Relaxed surfaces of La5Cu6 (Cmmm)

Miller indices refer to the conventional cell with roughly a = 4.4 Å, b = 30.1 Å, c = 3.9 Å. A slab's termination, or an adsorbate's site, needn't be the most stable one. Unless it was free, the lattice is the bulk crystal's, which may come from another functional.

A (001) slab (18 Cu and 15 La atoms), relaxed in RPBE with the first 16 atoms held:
33
Lattice="4.5223 0 0 2.2612 15.324 0 0 0 25.6114" pbc="T T F"
Cu 2.261 6.986 6.572
Cu 4.522 8.338 6.572
La 2.261 3.606 6.779
La 4.522 11.718 6.779
La 0 0 6.859
Cu 2.261 1.257 8.538
Cu 4.522 2.613 8.486
Cu 2.261 12.711 8.486
Cu 4.522 14.067 8.538
La 4.522 6.092 8.552
La 2.261 9.232 8.552
La 0 0 10.559
La 2.261 3.499 10.559
Cu 2.261 6.928 10.559
Cu 4.522 8.396 10.559
La 4.522 11.825 10.559
Cu 2.261 1.226 12.537
Cu 4.522 2.53 12.542
Cu 2.261 12.794 12.542
Cu 4.522 14.098 12.537
La 4.522 6.062 12.575
La 2.261 9.262 12.575
La 2.261 3.477 14.494
La 4.522 11.847 14.494
La 0 0 14.635
Cu 2.261 6.9 14.68
Cu 4.522 8.424 14.68
Cu 4.522 2.607 16.345
Cu 2.261 12.717 16.345
La 4.522 5.967 16.406
La 2.261 9.357 16.406
Cu 2.261 1.286 16.473
Cu 4.522 14.038 16.473

A (001) slab with S added as an adsorbate (36 Cu, 30 La and 1 S atoms), relaxed in RPBE with the first 34 atoms held:
67
Lattice="9.0446 0 0 2.2612 15.324 0 0 0 25.6114" pbc="T T F"
Cu 2.261 1.287 6.635
Cu 6.783 1.287 6.635
Cu 4.522 14.037 6.635
Cu 9.045 14.037 6.635
La 4.522 5.972 6.712
La 9.045 5.972 6.712
La 2.261 9.352 6.712
La 6.783 9.352 6.712
Cu 4.522 2.606 6.759
Cu 9.045 2.606 6.759
Cu 2.261 12.718 6.759
Cu 6.783 12.718 6.759
Cu 2.261 6.905 8.441
Cu 6.783 6.905 8.441
Cu 4.522 8.419 8.441
Cu 9.045 8.419 8.441
La 0 0 8.478
La 4.522 0 8.478
La 2.261 3.487 8.609
La 6.783 3.487 8.609
La 4.522 11.837 8.609
La 9.045 11.837 8.609
Cu 2.261 1.24 10.559
Cu 6.783 1.24 10.559
Cu 4.522 2.563 10.559
Cu 9.045 2.563 10.559
La 4.522 6.061 10.559
La 9.045 6.061 10.559
La 2.261 9.263 10.559
La 6.783 9.263 10.559
Cu 2.261 12.761 10.559
Cu 6.783 12.761 10.559
Cu 4.522 14.084 10.559
Cu 9.045 14.084 10.559
La 4.522 0.007 12.512
La 9.045 0.021 12.53
Cu 2.269 6.931 12.547
Cu 6.778 6.927 12.547
Cu 9.045 8.407 12.529
La 2.297 3.525 12.596
La 6.748 3.525 12.595
Cu 4.522 8.387 12.551
La 4.522 11.798 12.571
La 9.048 11.801 12.571
Cu 9.044 2.716 14.513
Cu 2.267 1.322 14.613
Cu 6.777 1.323 14.613
La 4.519 6.108 14.595
La 9.047 6.139 14.553
La 2.271 9.236 14.565
La 6.778 9.232 14.562
Cu 2.261 12.746 14.602
Cu 6.783 12.755 14.599
Cu 4.518 14.12 14.561
Cu 9.047 14.12 14.56
Cu 4.522 2.696 14.743
La 4.521 0.053 16.23
La 9.044 0.115 16.331
La 4.534 11.77 16.312
La 9.033 11.767 16.306
La 2.107 3.623 16.587
La 6.935 3.625 16.585
Cu 2.248 6.989 16.556
Cu 6.799 6.993 16.556
Cu 4.523 8.36 16.553
Cu 9.043 8.375 16.551
S 9.042 2.429 18.01

A (001) slab with S added as an adsorbate (36 Cu, 30 La and 1 S atoms), relaxed in RPBE with the first 32 atoms held:
67
Lattice="9.0446 0 0 2.2612 15.324 0 0 0 25.6114" pbc="T T F"
Cu 2.261 6.986 6.572
Cu 6.783 6.986 6.572
Cu 4.522 8.338 6.572
Cu 9.045 8.338 6.572
La 2.261 3.606 6.779
La 6.783 3.606 6.779
La 4.522 11.718 6.779
La 9.045 11.718 6.779
La 0 0 6.859
La 4.522 0 6.859
Cu 2.261 1.257 8.538
Cu 6.783 1.257 8.538
Cu 4.522 2.613 8.486
Cu 9.045 2.613 8.486
Cu 2.261 12.711 8.486
Cu 6.783 12.711 8.486
Cu 4.522 14.067 8.538
Cu 9.045 14.067 8.538
La 4.522 6.092 8.552
La 9.045 6.092 8.552
La 2.261 9.232 8.552
La 6.783 9.232 8.552
La 0 0 10.559
La 4.522 0 10.559
La 2.261 3.499 10.559
La 6.783 3.499 10.559
Cu 2.261 6.928 10.559
Cu 6.783 6.928 10.559
Cu 4.522 8.396 10.559
Cu 9.045 8.396 10.559
La 4.522 11.825 10.559
La 9.045 11.825 10.559
Cu 2.265 1.245 12.537
Cu 6.785 1.243 12.538
Cu 9.047 2.547 12.537
Cu 2.256 12.795 12.541
Cu 6.786 12.798 12.539
Cu 4.52 14.112 12.514
Cu 9.043 14.109 12.527
Cu 4.526 2.559 12.56
La 4.524 6.099 12.563
La 9.044 6.05 12.572
La 2.226 9.201 12.628
La 6.822 9.201 12.627
La 2.232 3.504 14.491
La 6.82 3.502 14.493
La 4.522 11.876 14.453
La 9.042 11.877 14.479
La 4.526 0.023 14.618
La 9.043 0.022 14.623
Cu 4.523 8.462 14.604
Cu 2.267 6.938 14.742
Cu 6.781 6.937 14.742
Cu 9.045 8.474 14.79
Cu 4.525 2.599 16.334
Cu 2.266 12.733 16.33
Cu 6.774 12.734 16.328
Cu 9.049 2.618 16.367
La 9.046 6.014 16.413
Cu 2.261 1.295 16.468
Cu 6.786 1.292 16.471
La 4.526 5.999 16.526
Cu 9.045 14.049 16.472
Cu 4.523 14.055 16.461
La 2.381 9.424 16.623
La 6.664 9.423 16.623
S 4.522 8.317 18.094
